Relaxed structures from a DFT study of MoO2Br2 adsorbed on Mo(110) precovered with 23.2 B per nm²

They can include metastable forms and reference structures, such as a clean host or a free molecule. Learned potentials proposed many of the starting structures, and made any amorphous part.

A slab (B26Br2Mo65O2), relaxed in rev-vdW-DF2 with the first 32 atoms held:
95
Lattice="10.9074 0 0 -3.6358 10.2836 0 0 0 27.5" pbc="T T F"
Mo 0 0 6
Mo 2.727 0 6
Mo 5.454 0 6
Mo 8.181 0 6
Mo -0.909 2.571 6
Mo 1.818 2.571 6
Mo 4.545 2.571 6
Mo 7.272 2.571 6
Mo -1.818 5.142 6
Mo 0.909 5.142 6
Mo 3.636 5.142 6
Mo 6.363 5.142 6
Mo -2.727 7.713 6
Mo 0 7.713 6
Mo 2.727 7.713 6
Mo 5.454 7.713 6
Mo 0.909 1.285 8.226
Mo 3.636 1.285 8.226
Mo 6.363 1.285 8.226
Mo 9.089 1.285 8.226
Mo 0 3.856 8.226
Mo 2.727 3.856 8.226
Mo 5.454 3.856 8.226
Mo 8.181 3.856 8.226
Mo -0.909 6.427 8.226
Mo 1.818 6.427 8.226
Mo 4.545 6.427 8.226
Mo 7.272 6.427 8.226
Mo -1.818 8.998 8.226
Mo 0.909 8.998 8.226
Mo 3.636 8.998 8.226
Mo 6.363 8.998 8.226
Mo 4.554 2.592 10.32
Mo 6.347 5.126 10.32
Mo -2.71 7.729 10.32
Mo -0.919 10.262 10.32
Mo 10.891 0.011 10.525
Mo 1.754 2.6 10.472
Mo 7.288 2.559 10.526
Mo -1.769 5.091 10.474
Mo 0.891 5.116 10.531
Mo 3.585 5.178 10.476
Mo 0.05 7.678 10.477
Mo 2.745 7.739 10.532
Mo 5.404 7.763 10.472
Mo 1.882 10.254 10.475
Mo 8.191 0.014 10.602
Mo 9.989 2.556 10.6
Mo 3.633 1.284 12.282
Mo 7.271 6.429 12.284
Mo 5.318 3.953 12.502
Mo -1.68 8.901 12.508
Mo 1.816 6.428 12.684
Mo 1.01 1.187 12.814
Mo 6.26 1.385 12.818
Mo 2.78 3.72 12.821
Mo 8.054 3.921 12.818
Mo -1.055 6.431 12.818
Mo 4.69 6.423 12.821
Mo 6.49 8.936 12.814
Mo 0.858 9.137 12.821
Mo -0.008 3.84 12.903
Mo 3.647 9.012 12.909
Mo 9.092 1.282 12.955
B 2.705 0.117 14.072
B 4.563 2.458 14.066
B 6.477 5.159 14.07
B 8.064 7.694 14.071
B 6.304 3.259 14.33
B 3.127 5.501 14.263
B 0.51 7.351 14.269
B -2.667 9.599 14.338
B 4.38 0.711 14.4
B 2.893 1.865 14.403
B 8.063 5.917 14.4
B 6.478 6.935 14.404
B 10.512 0.28 14.538
B 7.669 2.29 14.525
B 1.418 2.833 14.511
B 1.617 4.688 14.518
B -1.436 4.852 14.505
B 0.238 5.663 14.528
B 3.391 7.194 14.521
B 5.074 8.002 14.513
B 2.012 8.169 14.527
B 2.218 10.023 14.508
B 7.473 0.474 14.57
B -0.197 2.096 14.575
B 9.318 3.079 14.564
B 5.23 9.772 14.576
Br 4.193 4.566 17.216
O 5.795 1.6 17.358
Br 8.102 4.037 17.838
Mo 5.899 3.114 18.108
O 5.605 2.875 19.753

A slab (B26Br2Mo65O2), relaxed in rev-vdW-DF2 with the first 32 atoms held:
95
Lattice="10.9074 0 0 -3.6358 10.2836 0 0 0 27.5" pbc="T T F"
Mo 0 0 6
Mo 2.727 0 6
Mo 5.454 0 6
Mo 8.181 0 6
Mo -0.909 2.571 6
Mo 1.818 2.571 6
Mo 4.545 2.571 6
Mo 7.272 2.571 6
Mo -1.818 5.142 6
Mo 0.909 5.142 6
Mo 3.636 5.142 6
Mo 6.363 5.142 6
Mo -2.727 7.713 6
Mo 0 7.713 6
Mo 2.727 7.713 6
Mo 5.454 7.713 6
Mo 0.909 1.285 8.226
Mo 3.636 1.285 8.226
Mo 6.363 1.285 8.226
Mo 9.089 1.285 8.226
Mo 0 3.856 8.226
Mo 2.727 3.856 8.226
Mo 5.454 3.856 8.226
Mo 8.181 3.856 8.226
Mo -0.909 6.427 8.226
Mo 1.818 6.427 8.226
Mo 4.545 6.427 8.226
Mo 7.272 6.427 8.226
Mo -1.818 8.998 8.226
Mo 0.909 8.998 8.226
Mo 3.636 8.998 8.226
Mo 6.363 8.998 8.226
Mo 4.554 2.592 10.32
Mo 6.347 5.126 10.32
Mo -2.71 7.729 10.32
Mo -0.919 10.262 10.32
Mo 10.891 0.011 10.526
Mo 1.754 2.601 10.472
Mo 7.288 2.559 10.526
Mo -1.769 5.091 10.474
Mo 0.891 5.116 10.531
Mo 3.585 5.178 10.476
Mo 0.05 7.678 10.477
Mo 2.745 7.739 10.532
Mo 5.404 7.763 10.473
Mo 1.883 10.254 10.474
Mo 8.191 0.014 10.602
Mo 9.989 2.556 10.6
Mo 3.634 1.284 12.282
Mo 7.272 6.429 12.284
Mo 5.318 3.952 12.501
Mo -1.68 8.901 12.509
Mo 1.817 6.428 12.684
Mo 1.01 1.187 12.814
Mo 6.26 1.385 12.818
Mo 2.78 3.72 12.822
Mo 8.054 3.921 12.818
Mo -1.055 6.431 12.817
Mo 4.691 6.423 12.822
Mo 6.491 8.936 12.814
Mo 0.858 9.137 12.821
Mo -0.008 3.84 12.903
Mo 3.648 9.012 12.909
Mo 9.092 1.282 12.954
B 2.706 0.118 14.072
B 4.564 2.458 14.066
B 6.477 5.159 14.069
B 8.064 7.694 14.072
B 6.304 3.259 14.33
B 3.127 5.502 14.264
B 0.51 7.351 14.268
B -2.667 9.599 14.338
B 4.38 0.711 14.4
B 2.893 1.865 14.404
B 8.063 5.917 14.399
B 6.478 6.935 14.404
B 10.512 0.28 14.539
B 7.669 2.29 14.525
B 1.418 2.833 14.511
B 1.617 4.688 14.518
B -1.436 4.853 14.505
B 0.238 5.663 14.527
B 3.391 7.194 14.521
B 5.075 8.002 14.513
B 2.012 8.169 14.527
B 2.218 10.023 14.507
B 7.473 0.474 14.57
B -0.197 2.096 14.575
B 9.319 3.079 14.564
B 5.23 9.772 14.576
Br 4.21 4.578 17.217
O 5.795 1.604 17.356
Br 8.115 4.025 17.842
Mo 5.907 3.115 18.11
O 5.608 2.875 19.753

A slab (B26Br2Mo65O2), relaxed in rev-vdW-DF2 with the first 32 atoms held:
95
Lattice="10.9074 0 0 -3.6358 10.2836 0 0 0 27.5" pbc="T T F"
Mo 0 0 6
Mo 2.727 0 6
Mo 5.454 0 6
Mo 8.181 0 6
Mo -0.909 2.571 6
Mo 1.818 2.571 6
Mo 4.545 2.571 6
Mo 7.272 2.571 6
Mo -1.818 5.142 6
Mo 0.909 5.142 6
Mo 3.636 5.142 6
Mo 6.363 5.142 6
Mo -2.727 7.713 6
Mo 0 7.713 6
Mo 2.727 7.713 6
Mo 5.454 7.713 6
Mo 0.909 1.285 8.226
Mo 3.636 1.285 8.226
Mo 6.363 1.285 8.226
Mo 9.089 1.285 8.226
Mo 0 3.856 8.226
Mo 2.727 3.856 8.226
Mo 5.454 3.856 8.226
Mo 8.181 3.856 8.226
Mo -0.909 6.427 8.226
Mo 1.818 6.427 8.226
Mo 4.545 6.427 8.226
Mo 7.272 6.427 8.226
Mo -1.818 8.998 8.226
Mo 0.909 8.998 8.226
Mo 3.636 8.998 8.226
Mo 6.363 8.998 8.226
Mo 4.554 2.592 10.319
Mo 6.346 5.126 10.319
Mo -2.71 7.73 10.319
Mo -0.919 10.262 10.319
Mo 10.891 0.012 10.526
Mo 1.753 2.602 10.472
Mo 7.289 2.559 10.526
Mo -1.768 5.091 10.474
Mo 0.891 5.116 10.532
Mo 3.585 5.178 10.477
Mo 0.05 7.677 10.477
Mo 2.745 7.739 10.532
Mo 5.403 7.764 10.472
Mo 1.883 10.254 10.474
Mo 8.191 0.014 10.601
Mo 9.988 2.557 10.601
Mo 3.632 1.284 12.28
Mo 7.272 6.431 12.28
Mo 5.319 3.951 12.501
Mo -1.68 8.901 12.508
Mo 1.815 6.429 12.682
Mo 1.009 1.187 12.814
Mo 6.261 1.384 12.819
Mo 2.781 3.724 12.826
Mo 8.054 3.92 12.819
Mo -1.056 6.43 12.819
Mo 4.688 6.421 12.826
Mo 6.489 8.937 12.814
Mo 0.858 9.136 12.819
Mo -0.009 3.841 12.908
Mo 3.648 9.012 12.908
Mo 9.092 1.284 12.956
B 2.705 0.117 14.07
B 4.563 2.458 14.062
B 6.475 5.162 14.062
B 8.063 7.694 14.07
B 6.304 3.255 14.328
B 3.125 5.503 14.27
B 0.51 7.352 14.269
B -2.667 9.599 14.337
B 4.38 0.712 14.394
B 2.892 1.865 14.4
B 8.061 5.917 14.394
B 6.477 6.936 14.4
B 10.512 0.28 14.539
B 7.669 2.29 14.536
B 1.418 2.833 14.512
B 1.617 4.689 14.524
B -1.438 4.851 14.507
B 0.237 5.663 14.529
B 3.389 7.196 14.523
B 5.073 8.003 14.512
B 2.011 8.172 14.529
B 2.219 10.022 14.507
B 7.473 0.475 14.574
B -0.198 2.096 14.577
B 9.315 3.08 14.574
B 5.23 9.772 14.577
O 4.562 4.492 16.706
Br 5.441 1.42 17.792
Br 7.75 4.68 17.793
Mo 5.515 3.816 17.936
O 4.842 4.292 19.409

A slab (B26Br2Mo65O2), relaxed in rev-vdW-DF2 with the first 32 atoms held:
95
Lattice="10.9074 0 0 -3.6358 10.2836 0 0 0 27.5" pbc="T T F"
Mo 0 0 6
Mo 2.727 0 6
Mo 5.454 0 6
Mo 8.181 0 6
Mo -0.909 2.571 6
Mo 1.818 2.571 6
Mo 4.545 2.571 6
Mo 7.272 2.571 6
Mo -1.818 5.142 6
Mo 0.909 5.142 6
Mo 3.636 5.142 6
Mo 6.363 5.142 6
Mo -2.727 7.713 6
Mo 0 7.713 6
Mo 2.727 7.713 6
Mo 5.454 7.713 6
Mo 0.909 1.285 8.226
Mo 3.636 1.285 8.226
Mo 6.363 1.285 8.226
Mo 9.089 1.285 8.226
Mo 0 3.856 8.226
Mo 2.727 3.856 8.226
Mo 5.454 3.856 8.226
Mo 8.181 3.856 8.226
Mo -0.909 6.427 8.226
Mo 1.818 6.427 8.226
Mo 4.545 6.427 8.226
Mo 7.272 6.427 8.226
Mo -1.818 8.998 8.226
Mo 0.909 8.998 8.226
Mo 3.636 8.998 8.226
Mo 6.363 8.998 8.226
Mo 4.555 2.592 10.319
Mo 6.346 5.126 10.32
Mo -2.71 7.729 10.32
Mo -0.92 10.261 10.319
Mo 10.891 0.013 10.526
Mo 1.753 2.601 10.474
Mo 7.289 2.558 10.525
Mo -1.768 5.091 10.473
Mo 0.89 5.116 10.532
Mo 3.585 5.177 10.477
Mo 0.05 7.677 10.477
Mo 2.745 7.738 10.532
Mo 5.404 7.763 10.472
Mo 1.883 10.254 10.473
Mo 8.191 0.014 10.601
Mo 9.988 2.557 10.602
Mo 3.636 1.286 12.279
Mo 7.273 6.429 12.283
Mo 5.32 3.952 12.502
Mo -1.682 8.902 12.507
Mo 1.817 6.429 12.684
Mo 1.01 1.185 12.815
Mo 6.26 1.383 12.817
Mo 2.78 3.72 12.827
Mo 8.053 3.918 12.813
Mo -1.057 6.431 12.822
Mo 4.689 6.422 12.821
Mo 6.488 8.936 12.813
Mo 0.856 9.134 12.819
Mo -0.013 3.844 12.909
Mo 3.649 9.011 12.904
Mo 9.091 1.287 12.959
B 2.707 0.117 14.069
B 4.566 2.457 14.068
B 6.477 5.163 14.064
B 8.063 7.696 14.072
B 6.301 3.252 14.332
B 3.126 5.504 14.267
B 0.509 7.353 14.269
B -2.669 9.598 14.338
B 4.381 0.708 14.391
B 2.891 1.863 14.393
B 8.061 5.919 14.402
B 6.478 6.937 14.401
B 10.511 0.279 14.538
B 7.668 2.291 14.535
B 1.414 2.834 14.504
B 1.618 4.692 14.522
B -1.442 4.853 14.514
B 0.238 5.665 14.53
B 3.393 7.198 14.522
B 5.073 8.003 14.513
B 2.012 8.171 14.527
B 2.219 10.02 14.502
B 7.473 0.473 14.567
B -0.2 2.097 14.573
B 9.313 3.083 14.577
B 5.229 9.771 14.576
Br 4.752 4.927 17.247
O 2.757 2.225 17.466
Br 5.939 1.182 17.822
Mo 4.187 2.782 18.183
O 3.893 2.949 19.837
